Relaxed structures from a DFT study of acetic acid adsorbed on TiN(111), with a full layer of O in the places of the next N

They can include metastable forms and reference structures, such as a clean host or a free molecule. Learned potentials proposed many of the starting structures, and made any amorphous part.

A slab (C2H4N36O26Ti48), relaxed in r2SCAN+rVV10 with the first 48 atoms held:
116
Lattice="10.3475 0 0 -5.1737 8.9612 0 0 0 30" pbc="T T F"
O 1.725 0 5
O 6.898 0 5
O -0.862 1.494 5
O 4.311 1.494 5
O 1.725 2.987 5
O 6.898 2.987 5
O -0.862 4.481 5
O 4.311 4.481 5
O -3.449 5.974 5
O 1.725 5.974 5
O -0.862 7.468 5
O 4.311 7.468 5
Ti 3.449 0 5.95
Ti 8.623 0 5.95
Ti 0.862 1.494 5.95
Ti 6.036 1.494 5.95
Ti -1.725 2.987 5.95
Ti 3.449 2.987 5.95
Ti 0.862 4.481 5.95
Ti 6.036 4.481 5.95
Ti -1.725 5.974 5.95
Ti 3.449 5.974 5.95
Ti -4.311 7.468 5.95
Ti 0.862 7.468 5.95
N 0 0 7.17
N 5.174 0 7.17
N 2.587 1.494 7.17
N 7.761 1.494 7.17
N 0 2.987 7.17
N 5.174 2.987 7.17
N -2.587 4.481 7.17
N 2.587 4.481 7.17
N 0 5.974 7.17
N 5.174 5.974 7.17
N -2.587 7.468 7.17
N 2.587 7.468 7.17
Ti 1.725 0 8.389
Ti 6.898 0 8.389
Ti -0.862 1.494 8.389
Ti 4.311 1.494 8.389
Ti 1.725 2.987 8.389
Ti 6.898 2.987 8.389
Ti -0.862 4.481 8.389
Ti 4.311 4.481 8.389
Ti -3.449 5.974 8.389
Ti 1.725 5.974 8.389
Ti -0.862 7.468 8.389
Ti 4.311 7.468 8.389
N 8.629 0.002 9.615
N 0.861 1.488 9.617
N 6.038 1.494 9.617
N -1.717 2.977 9.595
N 3.455 2.998 9.592
N 0.862 4.482 9.617
N 6.036 4.488 9.614
N -1.726 5.98 9.615
N 3.455 5.978 9.614
N -4.31 7.47 9.606
N 0.85 7.469 9.595
N -1.729 8.957 9.617
Ti 2.608 1.531 10.784
Ti 7.783 1.499 10.836
Ti -0.012 2.97 10.825
Ti 5.161 3.009 10.82
Ti -2.566 4.448 10.788
Ti 2.612 4.48 10.82
Ti -0.006 5.997 10.836
Ti 2.547 7.47 10.787
Ti -0.009 8.943 10.825
Ti 5.202 6.023 10.879
Ti -2.636 7.469 10.878
Ti -5.148 8.919 10.877
N 1.749 0.043 12.025
N 4.308 4.475 12.049
N -3.429 5.944 12.029
N 4.274 7.47 12.029
N -0.865 1.502 12.059
N 4.311 1.507 12.053
N 1.736 2.994 12.053
N 6.91 2.981 12.054
N -0.864 4.471 12.061
N 1.713 5.981 12.054
N -0.854 7.47 12.06
N 1.716 8.955 12.061
Ti 3.419 0.011 13.207
Ti 0.886 1.474 13.206
Ti 6.07 4.494 13.181
Ti -1.758 5.977 13.211
Ti 3.443 6.011 13.181
Ti 3.468 8.934 13.21
Ti 6.049 1.504 13.324
Ti 0.864 4.497 13.324
Ti -1.712 3.004 13.378
Ti 3.449 2.987 13.375
Ti 0.87 7.488 13.378
O 5.183 0.006 14.229
O 2.592 1.502 14.238
O 7.756 1.505 14.228
O 0 2.998 14.229
O 5.163 2.984 14.233
O 2.59 4.47 14.233
O 7.755 4.477 14.246
O 0.012 5.976 14.228
O 2.586 7.462 14.246
O -0.007 0.033 14.38
O 5.134 5.906 14.404
O -2.555 7.478 14.381
Ti -4.31 7.47 14.773
H 4.805 5.356 15.848
O 5.88 7.214 16.737
O 4.752 5.281 16.866
C 5.335 6.293 17.401
C 5.355 6.355 18.883
H 6.394 6.381 19.215
H 4.894 7.291 19.198
H 4.837 5.506 19.316

A slab (C2H4N36O26Ti48), relaxed in r2SCAN+rVV10 with the first 48 atoms held:
116
Lattice="10.3475 0 0 -5.1737 8.9612 0 0 0 30" pbc="T T F"
O 1.725 0 5
O 6.898 0 5
O -0.862 1.494 5
O 4.311 1.494 5
O 1.725 2.987 5
O 6.898 2.987 5
O -0.862 4.481 5
O 4.311 4.481 5
O -3.449 5.974 5
O 1.725 5.974 5
O -0.862 7.468 5
O 4.311 7.468 5
Ti 3.449 0 5.95
Ti 8.623 0 5.95
Ti 0.862 1.494 5.95
Ti 6.036 1.494 5.95
Ti -1.725 2.987 5.95
Ti 3.449 2.987 5.95
Ti 0.862 4.481 5.95
Ti 6.036 4.481 5.95
Ti -1.725 5.974 5.95
Ti 3.449 5.974 5.95
Ti -4.311 7.468 5.95
Ti 0.862 7.468 5.95
N 0 0 7.17
N 5.174 0 7.17
N 2.587 1.494 7.17
N 7.761 1.494 7.17
N 0 2.987 7.17
N 5.174 2.987 7.17
N -2.587 4.481 7.17
N 2.587 4.481 7.17
N 0 5.974 7.17
N 5.174 5.974 7.17
N -2.587 7.468 7.17
N 2.587 7.468 7.17
Ti 1.725 0 8.389
Ti 6.898 0 8.389
Ti -0.862 1.494 8.389
Ti 4.311 1.494 8.389
Ti 1.725 2.987 8.389
Ti 6.898 2.987 8.389
Ti -0.862 4.481 8.389
Ti 4.311 4.481 8.389
Ti -3.449 5.974 8.389
Ti 1.725 5.974 8.389
Ti -0.862 7.468 8.389
Ti 4.311 7.468 8.389
N 8.629 0 9.613
N 0.862 1.487 9.615
N 6.036 1.496 9.617
N -1.718 2.978 9.593
N 3.457 2.999 9.595
N 0.864 4.484 9.617
N 6.035 4.488 9.615
N -1.727 5.98 9.615
N 3.456 5.976 9.616
N -4.31 7.468 9.606
N 0.85 7.468 9.595
N -1.729 8.957 9.617
Ti 2.609 1.531 10.786
Ti 7.784 1.5 10.827
Ti -0.013 2.971 10.818
Ti 5.162 3.01 10.828
Ti -2.566 4.447 10.787
Ti 2.612 4.48 10.83
Ti -0.008 5.997 10.834
Ti 2.548 7.469 10.787
Ti -0.006 8.943 10.828
Ti 5.2 6.022 10.884
Ti -2.637 7.472 10.877
Ti -5.145 8.918 10.873
N 1.743 0.035 12.03
N -0.866 1.504 12.047
N -3.423 5.936 12.025
N 4.275 7.472 12.03
N 4.308 1.507 12.057
N 1.738 2.996 12.051
N 6.909 2.984 12.057
N -0.861 4.471 12.058
N 4.31 4.477 12.061
N 1.718 5.984 12.059
N -0.854 7.47 12.059
N 1.713 8.958 12.056
Ti 3.417 0.013 13.208
Ti 0.897 1.491 13.181
Ti 6.06 4.512 13.207
Ti -1.755 5.978 13.209
Ti 3.464 6.013 13.208
Ti 3.447 8.936 13.183
Ti 6.05 1.502 13.324
Ti 0.863 4.495 13.324
Ti -1.72 3.011 13.368
Ti 3.457 2.995 13.385
Ti 0.87 7.481 13.379
O 5.184 0.003 14.228
O 2.585 1.502 14.242
O 7.766 1.503 14.23
O -0.005 2.988 14.23
O 5.168 2.974 14.232
O -2.585 4.477 14.242
O 2.579 4.467 14.231
O 0.012 5.975 14.229
O 2.586 7.474 14.246
O -0.04 0.075 14.406
O 5.168 5.949 14.38
O -2.555 7.463 14.38
Ti -4.309 7.473 14.773
H -0.339 0.643 15.849
O -4.443 7.742 16.738
O -0.365 0.733 16.866
C -4.956 8.682 17.401
C -4.91 8.637 18.883
H 4.801 7.816 19.218
H -3.893 8.408 19.201
H -0.081 0.611 19.312

A slab (C2H4N36O26Ti48), relaxed in r2SCAN+rVV10 with the first 48 atoms held:
116
Lattice="10.3475 0 0 -5.1737 8.9612 0 0 0 30" pbc="T T F"
O 1.725 0 5
O 6.898 0 5
O -0.862 1.494 5
O 4.311 1.494 5
O 1.725 2.987 5
O 6.898 2.987 5
O -0.862 4.481 5
O 4.311 4.481 5
O -3.449 5.974 5
O 1.725 5.974 5
O -0.862 7.468 5
O 4.311 7.468 5
Ti 3.449 0 5.95
Ti 8.623 0 5.95
Ti 0.862 1.494 5.95
Ti 6.036 1.494 5.95
Ti -1.725 2.987 5.95
Ti 3.449 2.987 5.95
Ti 0.862 4.481 5.95
Ti 6.036 4.481 5.95
Ti -1.725 5.974 5.95
Ti 3.449 5.974 5.95
Ti -4.311 7.468 5.95
Ti 0.862 7.468 5.95
N 0 0 7.17
N 5.174 0 7.17
N 2.587 1.494 7.17
N 7.761 1.494 7.17
N 0 2.987 7.17
N 5.174 2.987 7.17
N -2.587 4.481 7.17
N 2.587 4.481 7.17
N 0 5.974 7.17
N 5.174 5.974 7.17
N -2.587 7.468 7.17
N 2.587 7.468 7.17
Ti 1.725 0 8.389
Ti 6.898 0 8.389
Ti -0.862 1.494 8.389
Ti 4.311 1.494 8.389
Ti 1.725 2.987 8.389
Ti 6.898 2.987 8.389
Ti -0.862 4.481 8.389
Ti 4.311 4.481 8.389
Ti -3.449 5.974 8.389
Ti 1.725 5.974 8.389
Ti -0.862 7.468 8.389
Ti 4.311 7.468 8.389
N 3.45 0.001 9.611
N 8.623 0.001 9.608
N 0.864 1.494 9.607
N 6.037 1.496 9.608
N -1.724 2.989 9.61
N 3.45 2.989 9.609
N 0.864 4.482 9.61
N 6.037 4.483 9.61
N -1.723 5.976 9.609
N 3.449 5.976 9.608
N -4.311 7.469 9.61
N 0.863 7.469 9.611
Ti 0 0.006 10.821
Ti 5.177 0.005 10.816
Ti 2.585 1.496 10.818
Ti 7.76 1.495 10.819
Ti 0.005 2.986 10.814
Ti 5.177 2.99 10.821
Ti -2.585 4.486 10.82
Ti 2.59 4.486 10.822
Ti 0 5.975 10.821
Ti 5.171 5.976 10.818
Ti -2.584 7.468 10.819
Ti 2.591 7.468 10.822
N 1.727 0.005 12.056
N 6.899 0.003 12.059
N -0.858 1.495 12.056
N 4.313 1.495 12.058
N 1.725 2.989 12.058
N 6.898 2.988 12.056
N -0.862 4.488 12.058
N 4.313 4.484 12.06
N -3.443 5.976 12.061
N 1.726 5.977 12.059
N -0.863 7.467 12.063
N 4.313 7.47 12.058
Ti 3.459 0.017 13.305
Ti 8.631 0.01 13.299
Ti 0.868 1.507 13.309
Ti 6.047 1.506 13.309
Ti -1.714 2.993 13.277
Ti 3.457 3.002 13.301
Ti 0.873 4.489 13.297
Ti 6.037 4.491 13.295
Ti 3.455 5.986 13.299
Ti -4.312 7.481 13.287
Ti 0.875 7.481 13.298
Ti -1.718 5.991 13.35
O 0.001 0.004 14.229
O 5.175 0.004 14.225
O 2.587 1.495 14.227
O 7.761 1.496 14.231
O 0 2.989 14.229
O 5.175 2.983 14.225
O -2.582 4.477 14.216
O 2.588 4.481 14.23
O 0 5.972 14.227
O 5.176 5.979 14.24
O -2.588 7.475 14.215
O 2.589 7.47 14.231
H 5.802 5.547 16.634
H 7.891 2.825 16.705
O -2.322 6.016 16.813
O 6.211 4.697 16.86
C -2.806 4.921 16.958
H -1.001 3.808 17.067
C -2.058 3.665 17.274
H 8.16 3.434 18.334

A slab (C2H4N36O26Ti48), relaxed in r2SCAN+rVV10 with the first 48 atoms held:
116
Lattice="10.3475 0 0 -5.1737 8.9612 0 0 0 30" pbc="T T F"
O 1.725 0 5
O 6.898 0 5
O -0.862 1.494 5
O 4.311 1.494 5
O 1.725 2.987 5
O 6.898 2.987 5
O -0.862 4.481 5
O 4.311 4.481 5
O -3.449 5.974 5
O 1.725 5.974 5
O -0.862 7.468 5
O 4.311 7.468 5
Ti 3.449 0 5.95
Ti 8.623 0 5.95
Ti 0.862 1.494 5.95
Ti 6.036 1.494 5.95
Ti -1.725 2.987 5.95
Ti 3.449 2.987 5.95
Ti 0.862 4.481 5.95
Ti 6.036 4.481 5.95
Ti -1.725 5.974 5.95
Ti 3.449 5.974 5.95
Ti -4.311 7.468 5.95
Ti 0.862 7.468 5.95
N 0 0 7.17
N 5.174 0 7.17
N 2.587 1.494 7.17
N 7.761 1.494 7.17
N 0 2.987 7.17
N 5.174 2.987 7.17
N -2.587 4.481 7.17
N 2.587 4.481 7.17
N 0 5.974 7.17
N 5.174 5.974 7.17
N -2.587 7.468 7.17
N 2.587 7.468 7.17
Ti 1.725 0 8.389
Ti 6.898 0 8.389
Ti -0.862 1.494 8.389
Ti 4.311 1.494 8.389
Ti 1.725 2.987 8.389
Ti 6.898 2.987 8.389
Ti -0.862 4.481 8.389
Ti 4.311 4.481 8.389
Ti -3.449 5.974 8.389
Ti 1.725 5.974 8.389
Ti -0.862 7.468 8.389
Ti 4.311 7.468 8.389
N 8.63 0.001 9.614
N 0.863 1.488 9.616
N 6.04 1.497 9.617
N -1.716 2.977 9.598
N 3.457 3.001 9.598
N 0.863 4.486 9.617
N 6.036 4.486 9.616
N -1.728 5.981 9.614
N 3.454 5.977 9.616
N 0.849 7.47 9.598
N 6.033 7.463 9.607
N -1.73 8.959 9.616
Ti 2.609 1.532 10.776
Ti 7.79 1.491 10.834
Ti 0.002 2.966 10.832
Ti 5.165 3.007 10.835
Ti -2.566 4.451 10.772
Ti 2.608 4.483 10.835
Ti -0.016 5.998 10.834
Ti 2.551 7.471 10.772
Ti -0.019 8.952 10.831
Ti 5.194 6.009 10.896
Ti -2.636 7.48 10.874
Ti -5.138 8.925 10.874
N 1.753 0.05 12.014
N -3.415 5.927 12.014
N 4.254 7.474 12.015
N 4.31 1.504 12.063
N 9.476 1.499 12.051
N 1.735 2.99 12.063
N 6.907 2.986 12.062
N -0.861 4.471 12.061
N 4.321 4.496 12.058
N 1.719 5.981 12.062
N -0.853 7.463 12.051
N 1.716 8.958 12.061
Ti 0.84 1.457 13.181
Ti 6.056 4.529 13.229
Ti -1.77 5.989 13.214
Ti 3.481 6.016 13.229
Ti -1.745 8.924 13.18
Ti 3.485 8.929 13.215
Ti 3.497 3.069 13.286
Ti 6.044 1.504 13.363
Ti -1.725 3.014 13.362
Ti 0.867 4.493 13.363
Ti 0.887 7.48 13.362
O 5.18 0.004 14.222
O 7.755 1.502 14.22
O 0 2.994 14.223
O 5.181 2.971 14.232
O -2.582 4.485 14.242
O 2.57 4.479 14.232
O 0.01 5.973 14.22
O 2.589 7.474 14.242
O 2.584 1.488 14.348
O -0.002 0.009 14.355
O 5.175 5.976 14.387
O -2.577 7.47 14.353
Ti -4.301 7.484 14.936
H 2.473 1.288 15.311
O 2.079 0.565 16.785
O -4.221 7.593 16.821
C -3.609 8.606 17.408
C -3.595 8.527 18.901
H -3.086 7.612 19.205
H 2.078 0.434 19.32
H -4.619 8.459 19.268

A slab (C2H4N36O26Ti48), relaxed in r2SCAN+rVV10 with the first 48 atoms held:
116
Lattice="10.3475 0 0 -5.1737 8.9612 0 0 0 30" pbc="T T F"
O 1.725 0 5
O 6.898 0 5
O -0.862 1.494 5
O 4.311 1.494 5
O 1.725 2.987 5
O 6.898 2.987 5
O -0.862 4.481 5
O 4.311 4.481 5
O -3.449 5.974 5
O 1.725 5.974 5
O -0.862 7.468 5
O 4.311 7.468 5
Ti 3.449 0 5.95
Ti 8.623 0 5.95
Ti 0.862 1.494 5.95
Ti 6.036 1.494 5.95
Ti -1.725 2.987 5.95
Ti 3.449 2.987 5.95
Ti 0.862 4.481 5.95
Ti 6.036 4.481 5.95
Ti -1.725 5.974 5.95
Ti 3.449 5.974 5.95
Ti -4.311 7.468 5.95
Ti 0.862 7.468 5.95
N 0 0 7.17
N 5.174 0 7.17
N 2.587 1.494 7.17
N 7.761 1.494 7.17
N 0 2.987 7.17
N 5.174 2.987 7.17
N -2.587 4.481 7.17
N 2.587 4.481 7.17
N 0 5.974 7.17
N 5.174 5.974 7.17
N -2.587 7.468 7.17
N 2.587 7.468 7.17
Ti 1.725 0 8.389
Ti 6.898 0 8.389
Ti -0.862 1.494 8.389
Ti 4.311 1.494 8.389
Ti 1.725 2.987 8.389
Ti 6.898 2.987 8.389
Ti -0.862 4.481 8.389
Ti 4.311 4.481 8.389
Ti -3.449 5.974 8.389
Ti 1.725 5.974 8.389
Ti -0.862 7.468 8.389
Ti 4.311 7.468 8.389
N 0.862 1.485 9.616
N 6.035 1.497 9.618
N 3.456 3.004 9.598
N 8.629 2.974 9.599
N 0.861 4.481 9.617
N 6.036 4.489 9.614
N -1.726 5.979 9.613
N 3.455 5.979 9.616
N -4.305 7.469 9.607
N 0.848 7.469 9.6
N -1.729 8.958 9.615
N 3.456 8.96 9.617
Ti 2.607 1.532 10.769
Ti 7.78 1.483 10.839
Ti -0.006 2.961 10.825
Ti 5.166 3.02 10.829
Ti -2.566 4.447 10.771
Ti 2.609 4.497 10.838
Ti -0.01 5.99 10.84
Ti 2.544 7.469 10.784
Ti -0.01 8.949 10.834
Ti 5.193 6.026 10.88
Ti -2.621 7.471 10.891
Ti 5.196 8.914 10.875
N 1.754 0.061 12.009
N 6.93 5.917 12.007
N 4.256 7.471 12.018
N -0.858 1.506 12.051
N 4.308 1.503 12.059
N 1.738 2.996 12.055
N 6.911 2.98 12.059
N -0.864 4.474 12.064
N 4.317 4.473 12.053
N 1.72 5.982 12.069
N -0.881 7.47 12.059
N 1.72 8.958 12.07
Ti 8.69 0.013 13.19
Ti 0.889 1.461 13.214
Ti 6.059 4.526 13.214
Ti -1.779 5.999 13.243
Ti 3.509 5.97 13.187
Ti -1.778 8.952 13.238
Ti 0.771 7.479 13.266
Ti 6.051 1.492 13.359
Ti -1.718 3.021 13.361
Ti 3.451 2.978 13.364
Ti 0.866 4.504 13.352
O 5.174 0.018 14.231
O 2.583 1.501 14.241
O 7.761 1.498 14.225
O 0.002 2.998 14.219
O 5.172 2.973 14.221
O 2.584 4.473 14.229
O 7.754 4.478 14.243
O -0.002 5.963 14.233
O 5.192 5.961 14.348
O 0.019 0.021 14.35
O -2.637 7.47 14.355
O 2.588 7.47 14.36
Ti 5.981 7.471 15.006
H 2.73 7.468 15.32
O 4.316 7.47 16.527
O -3.894 7.468 16.938
C 5.237 7.473 17.376
C 4.997 7.484 18.843
H 3.933 7.493 19.058
H 5.47 6.607 19.288
H 5.48 8.362 19.273

A slab (N36O24Ti48), relaxed in r2SCAN+rVV10 with the first 48 atoms held:
108
Lattice="10.3475 0 0 -5.1737 8.9612 0 0 0 26" pbc="T T F"
O 1.725 0 5
O 6.898 0 5
O -0.862 1.494 5
O 4.311 1.494 5
O 1.725 2.987 5
O 6.898 2.987 5
O -0.862 4.481 5
O 4.311 4.481 5
O -3.449 5.974 5
O 1.725 5.974 5
O -0.862 7.468 5
O 4.311 7.468 5
Ti 3.449 0 5.95
Ti 8.623 0 5.95
Ti 0.862 1.494 5.95
Ti 6.036 1.494 5.95
Ti -1.725 2.987 5.95
Ti 3.449 2.987 5.95
Ti 0.862 4.481 5.95
Ti 6.036 4.481 5.95
Ti -1.725 5.974 5.95
Ti 3.449 5.974 5.95
Ti -4.311 7.468 5.95
Ti 0.862 7.468 5.95
N 0 0 7.17
N 5.174 0 7.17
N 2.587 1.494 7.17
N 7.761 1.494 7.17
N 0 2.987 7.17
N 5.174 2.987 7.17
N -2.587 4.481 7.17
N 2.587 4.481 7.17
N 0 5.974 7.17
N 5.174 5.974 7.17
N -2.587 7.468 7.17
N 2.587 7.468 7.17
Ti 1.725 0 8.389
Ti 6.898 0 8.389
Ti -0.862 1.494 8.389
Ti 4.311 1.494 8.389
Ti 1.725 2.987 8.389
Ti 6.898 2.987 8.389
Ti -0.862 4.481 8.389
Ti 4.311 4.481 8.389
Ti -3.449 5.974 8.389
Ti 1.725 5.974 8.389
Ti -0.862 7.468 8.389
Ti 4.311 7.468 8.389
N 3.45 0.002 9.609
N 8.624 0.002 9.609
N 0.863 1.495 9.609
N 6.037 1.495 9.609
N -1.724 2.989 9.609
N 3.45 2.989 9.609
N 0.863 4.482 9.609
N 6.037 4.482 9.609
N -1.724 5.976 9.609
N 3.45 5.976 9.609
N -4.311 7.469 9.609
N 0.863 7.469 9.609
Ti 0.001 0.003 10.819
Ti 5.175 0.003 10.819
Ti 2.588 1.496 10.82
Ti 7.762 1.496 10.819
Ti 0.002 2.99 10.819
Ti 5.176 2.99 10.818
Ti -2.586 4.483 10.82
Ti 2.588 4.483 10.819
Ti 0.001 5.976 10.819
Ti 5.175 5.976 10.819
Ti -2.585 7.47 10.819
Ti 2.589 7.47 10.82
N 1.726 0.003 12.058
N 6.9 0.003 12.058
N -0.861 1.496 12.059
N 4.313 1.496 12.059
N 1.726 2.99 12.059
N 6.899 2.989 12.059
N -0.861 4.483 12.058
N 4.313 4.483 12.058
N -3.448 5.976 12.058
N 1.726 5.976 12.059
N -0.861 7.47 12.059
N 4.313 7.47 12.058
Ti 3.456 0.012 13.303
Ti 8.629 0.012 13.303
Ti 0.869 1.506 13.303
Ti 6.043 1.506 13.303
Ti -1.718 2.999 13.3
Ti 3.456 2.998 13.3
Ti 0.87 4.493 13.303
Ti 6.042 4.492 13.303
Ti -1.717 5.985 13.303
Ti 3.456 5.986 13.303
Ti -4.304 7.48 13.301
Ti 0.869 7.48 13.3
O 0.001 0.001 14.228
O 5.174 0.002 14.228
O 2.587 1.495 14.228
O 7.761 1.494 14.228
O 0.001 2.989 14.228
O 5.175 2.989 14.228
O -2.586 4.483 14.228
O 2.588 4.482 14.228
O 0 5.975 14.228
O 5.174 5.975 14.228
O -2.587 7.469 14.228
O 2.588 7.469 14.228

A slab (C2H4N36O26Ti48), relaxed in rev-vdW-DF2 with the first 48 atoms held:
116
Lattice="10.362 0 0 -5.181 8.9737 0 0 0 30.042" pbc="T T F"
O 1.727 0 5.007
O 6.908 0 5.007
O -0.863 1.496 5.007
O 4.317 1.496 5.007
O 1.727 2.991 5.007
O 6.908 2.991 5.007
O -0.863 4.487 5.007
O 4.317 4.487 5.007
O -3.454 5.982 5.007
O 1.727 5.982 5.007
O -0.863 7.479 5.007
O 4.317 7.479 5.007
Ti 3.454 0 5.958
Ti 8.635 0 5.958
Ti 0.863 1.496 5.958
Ti 6.045 1.496 5.958
Ti -1.727 2.991 5.958
Ti 3.454 2.991 5.958
Ti 0.863 4.487 5.958
Ti 6.045 4.487 5.958
Ti -1.727 5.982 5.958
Ti 3.454 5.982 5.958
Ti -4.317 7.479 5.958
Ti 0.863 7.479 5.958
N 0 0 7.18
N 5.181 0 7.18
N 2.591 1.496 7.18
N 7.772 1.496 7.18
N 0 2.991 7.18
N 5.181 2.991 7.18
N -2.591 4.487 7.18
N 2.591 4.487 7.18
N 0 5.982 7.18
N 5.181 5.982 7.18
N -2.591 7.479 7.18
N 2.591 7.479 7.18
Ti 1.727 0 8.401
Ti 6.908 0 8.401
Ti -0.863 1.496 8.401
Ti 4.317 1.496 8.401
Ti 1.727 2.991 8.401
Ti 6.908 2.991 8.401
Ti -0.863 4.487 8.401
Ti 4.317 4.487 8.401
Ti -3.454 5.982 8.401
Ti 1.727 5.982 8.401
Ti -0.863 7.479 8.401
Ti 4.317 7.479 8.401
N 8.641 0.001 9.626
N 0.863 1.49 9.627
N 6.045 1.498 9.63
N -1.72 2.982 9.606
N 3.461 3.004 9.608
N 0.865 4.491 9.63
N 6.043 4.494 9.628
N -1.729 5.989 9.628
N 3.461 5.985 9.628
N -4.316 7.479 9.62
N 0.851 7.479 9.608
N -1.731 8.97 9.629
Ti 2.612 1.531 10.801
Ti 7.793 1.501 10.841
Ti -0.011 2.978 10.834
Ti 5.171 3.012 10.843
Ti -2.57 4.456 10.802
Ti 2.613 4.487 10.844
Ti -0.006 6.003 10.848
Ti 2.554 7.48 10.803
Ti -0.006 8.958 10.843
Ti 5.206 6.027 10.894
Ti -2.636 7.482 10.889
Ti -5.155 8.935 10.885
N 1.744 0.032 12.047
N -3.43 5.948 12.041
N 4.285 7.483 12.046
N -0.867 1.506 12.063
N 4.315 1.508 12.072
N 1.739 3.001 12.066
N 6.918 2.988 12.071
N -0.861 4.479 12.073
N 4.316 4.484 12.075
N 1.721 5.992 12.074
N -0.856 7.48 12.074
N 1.716 8.971 12.07
Ti 3.422 0.015 13.226
Ti 0.9 1.493 13.2
Ti 6.071 4.517 13.224
Ti -1.758 5.984 13.226
Ti 3.466 6.023 13.225
Ti 3.45 8.947 13.201
Ti 6.058 1.504 13.344
Ti 0.863 4.5 13.344
Ti -1.722 3.011 13.378
Ti 3.463 3.001 13.396
Ti 0.868 7.49 13.39
O 5.19 0.003 14.255
O 2.588 1.503 14.267
O 7.777 1.504 14.257
O -0.004 2.991 14.256
O 5.176 2.98 14.259
O -2.589 4.484 14.266
O 2.584 4.476 14.258
O 0.011 5.983 14.256
O 2.59 7.484 14.271
O -0.04 0.074 14.437
O 5.175 5.958 14.405
O -2.56 7.473 14.407
Ti -4.315 7.482 14.824
H -0.36 0.636 15.887
O -4.465 7.74 16.8
O -0.407 0.721 16.916
C -5.006 8.676 17.462
C 5.359 8.618 18.951
H 4.672 7.818 19.265
H -4 8.345 19.302
H -0.146 0.596 19.381

A slab (C2H4N36O26Ti48), relaxed in vdW-DF2 with the first 48 atoms held:
116
Lattice="10.6041 0 0 -5.3021 9.1834 0 0 0 30.744" pbc="T T F"
O 1.768 0 5.124
O 7.069 0 5.124
O -0.883 1.531 5.124
O 4.418 1.531 5.124
O 1.768 3.061 5.124
O 7.069 3.061 5.124
O -0.883 4.592 5.124
O 4.418 4.592 5.124
O -3.535 6.122 5.124
O 1.768 6.122 5.124
O -0.883 7.653 5.124
O 4.418 7.653 5.124
Ti 3.534 0 6.098
Ti 8.837 0 6.098
Ti 0.883 1.531 6.098
Ti 6.186 1.531 6.098
Ti -1.768 3.061 6.098
Ti 3.534 3.061 6.098
Ti 0.883 4.592 6.098
Ti 6.186 4.592 6.098
Ti -1.768 6.122 6.098
Ti 3.534 6.122 6.098
Ti -4.418 7.653 6.098
Ti 0.883 7.653 6.098
N 0 0 7.348
N 5.302 0 7.348
N 2.651 1.531 7.348
N 7.953 1.531 7.348
N 0 3.061 7.348
N 5.302 3.061 7.348
N -2.651 4.592 7.348
N 2.651 4.592 7.348
N 0 6.122 7.348
N 5.302 6.122 7.348
N -2.651 7.653 7.348
N 2.651 7.653 7.348
Ti 1.768 0 8.597
Ti 7.069 0 8.597
Ti -0.883 1.531 8.597
Ti 4.418 1.531 8.597
Ti 1.768 3.061 8.597
Ti 7.069 3.061 8.597
Ti -0.883 4.592 8.597
Ti 4.418 4.592 8.597
Ti -3.535 6.122 8.597
Ti 1.768 6.122 8.597
Ti -0.883 7.653 8.597
Ti 4.418 7.653 8.597
N 8.84 0 9.85
N -1.761 3.053 9.824
N 3.543 3.074 9.826
N -4.417 7.653 9.837
N 0.87 7.654 9.826
N 0.884 1.527 9.851
N 6.186 1.532 9.857
N 0.884 4.595 9.857
N 6.185 4.596 9.853
N -1.768 6.126 9.852
N 3.538 6.123 9.853
N -1.769 9.181 9.854
Ti 7.986 1.545 11.094
Ti 2.683 1.581 11.058
Ti -0.024 3.04 11.087
Ti 5.279 3.085 11.098
Ti -2.623 4.545 11.06
Ti 2.683 4.581 11.099
Ti -0.005 6.156 11.103
Ti 2.597 7.651 11.057
Ti -5.265 9.125 11.148
Ti -0.004 9.153 11.098
Ti 5.338 6.186 11.156
Ti -2.718 7.657 11.153
N 1.794 0.049 12.307
N -0.886 1.538 12.342
N 1.782 3.067 12.347
N -3.503 6.073 12.304
N 4.366 7.657 12.306
N 4.412 1.545 12.352
N 7.083 3.06 12.352
N -0.887 4.58 12.355
N 4.417 4.589 12.357
N 1.76 6.136 12.353
N -0.877 7.655 12.357
N 1.757 9.175 12.351
Ti 3.494 0.003 13.52
Ti 0.912 1.513 13.495
Ti 6.203 4.639 13.522
Ti -1.81 6.139 13.524
Ti 3.559 6.164 13.52
Ti 3.546 9.156 13.495
Ti 6.199 1.543 13.619
Ti 0.881 4.604 13.618
Ti -1.768 3.089 13.779
Ti 3.537 3.064 13.798
Ti 0.891 7.665 13.794
O 2.651 1.543 14.586
O 7.965 1.549 14.569
O 5.287 3.05 14.573
O -0.016 3.061 14.571
O -2.648 4.586 14.587
O 2.648 4.572 14.571
O 0.019 6.133 14.57
O 2.645 7.659 14.588
O 0.017 9.179 14.571
O -0.019 0.036 14.745
O 5.311 6.13 14.72
O -2.655 7.65 14.725
Ti -4.419 7.659 15.231
H 10.196 0.668 16.334
O 5.987 7.949 17.249
O 10.137 0.725 17.34
C 5.416 8.873 17.901
C 5.347 8.816 19.399
H 4.502 8.178 19.675
H -0.114 0.623 19.816
H -4.35 8.362 19.792
